Relaxed surfaces of RhSiTe (Pbca)

Miller indices refer to the conventional cell with roughly a = 6.3 Å, b = 6.3 Å, c = 11.6 Å. A slab's termination, or an adsorbate's site, needn't be the most stable one. Unless it was free, the lattice is the bulk crystal's, which may come from another functional.

A (001) slab (8 Rh, 8 Si and 8 Te atoms), relaxed in RPBE:
24
Lattice="6.3472 0 0 0 6.3651 0 0 0 24.208" pbc="T T F"
Te 0.61 3.158 7.052
Te 2.563 6.341 7.052
Rh 3.23 2.373 8.015
Rh 6.29 5.556 8.015
Si 5.409 1.473 8.389
Si 4.112 4.655 8.389
Si 2.198 1.732 9.977
Si 0.976 4.914 9.977
Rh 0.067 0.754 10.439
Rh 3.106 3.937 10.439
Te 3.891 0.058 11.205
Te 5.63 3.24 11.205
Te 0.717 0.058 13.003
Te 2.456 3.24 13.003
Rh 3.241 0.754 13.769
Rh 6.28 3.937 13.769
Si 5.372 1.732 14.231
Si 4.149 4.914 14.231
Si 2.235 1.473 15.819
Si 0.938 4.655 15.819
Rh 0.057 2.373 16.193
Rh 3.117 5.556 16.193
Te 3.784 3.158 17.156
Te 5.737 6.341 17.156

A (001) slab with H added as an adsorbate (1 H, 8 Rh, 8 Si and 8 Te atoms, net moment 0.2 μB), relaxed in RPBE with the first 14 atoms held:
25
Lattice="6.3472 0 0 0 6.3651 0 0 0 24.208" pbc="T T F"
Te 0.61 3.158 5.802
Te 2.563 6.341 5.802
Rh 3.23 2.373 6.765
Rh 6.29 5.556 6.765
Si 5.409 1.473 7.139
Si 4.112 4.655 7.139
Si 2.198 1.732 8.727
Si 0.976 4.914 8.727
Rh 0.067 0.754 9.189
Rh 3.106 3.937 9.189
Te 3.891 0.058 9.955
Te 5.63 3.24 9.955
Te 0.717 0.058 11.753
Te 2.456 3.24 11.753
Rh 3.233 0.749 12.517
Rh 6.283 3.939 12.515
Si 5.353 1.734 12.947
Si 4.163 4.919 12.987
Si 2.18 1.474 14.587
Si 0.902 4.644 14.599
Rh 6.334 2.357 14.934
Rh 3.102 5.542 15.007
Te 3.807 3.17 15.77
H 2.526 0.502 15.942
Te 5.675 6.325 15.909

A (001) slab with H added as an adsorbate (1 H, 8 Rh, 8 Si and 8 Te atoms), relaxed in RPBE with the first 14 atoms held:
25
Lattice="6.3472 0 0 0 6.3651 0 0 0 24.208" pbc="T T F"
Te 0.61 3.158 5.802
Te 2.563 6.341 5.802
Rh 3.23 2.373 6.765
Rh 6.29 5.556 6.765
Si 5.409 1.473 7.139
Si 4.112 4.655 7.139
Si 2.198 1.732 8.727
Si 0.976 4.914 8.727
Rh 0.067 0.754 9.189
Rh 3.106 3.937 9.189
Te 3.891 0.058 9.955
Te 5.63 3.24 9.955
Te 0.717 0.058 11.753
Te 2.456 3.24 11.753
Rh 6.283 3.967 12.526
Rh 3.272 0.765 12.554
Si 5.427 1.785 12.938
Si 4.135 4.854 12.99
H 3.991 0.524 14.088
Si 2.163 1.488 14.649
Si 0.906 4.666 14.623
Rh 0.013 2.39 14.961
Rh 3.132 5.567 14.972
Te 3.818 3.166 15.891
Te 5.706 6.354 15.98

A (001) slab with H added as an adsorbate (1 H, 8 Rh, 8 Si and 8 Te atoms), relaxed in RPBE with the first 14 atoms held:
25
Lattice="6.3472 0 0 0 6.3651 0 0 0 24.208" pbc="T T F"
Te 0.61 3.158 5.802
Te 2.563 6.341 5.802
Rh 3.23 2.373 6.765
Rh 6.29 5.556 6.765
Si 5.409 1.473 7.139
Si 4.112 4.655 7.139
Si 2.198 1.732 8.727
Si 0.976 4.914 8.727
Rh 0.067 0.754 9.189
Rh 3.106 3.937 9.189
Te 3.891 0.058 9.955
Te 5.63 3.24 9.955
Te 0.717 0.058 11.753
Te 2.456 3.24 11.753
Rh 3.247 0.758 12.544
Rh 6.28 3.949 12.518
Si 5.366 1.772 12.952
Si 4.136 4.908 12.961
Si 2.264 1.435 14.626
Si 1.038 4.507 14.56
Rh 0.073 2.343 14.955
Rh 3.124 5.501 14.966
Te 5.669 6.29 15.742
Te 3.857 3.123 15.949
H 6.083 6.162 17.386
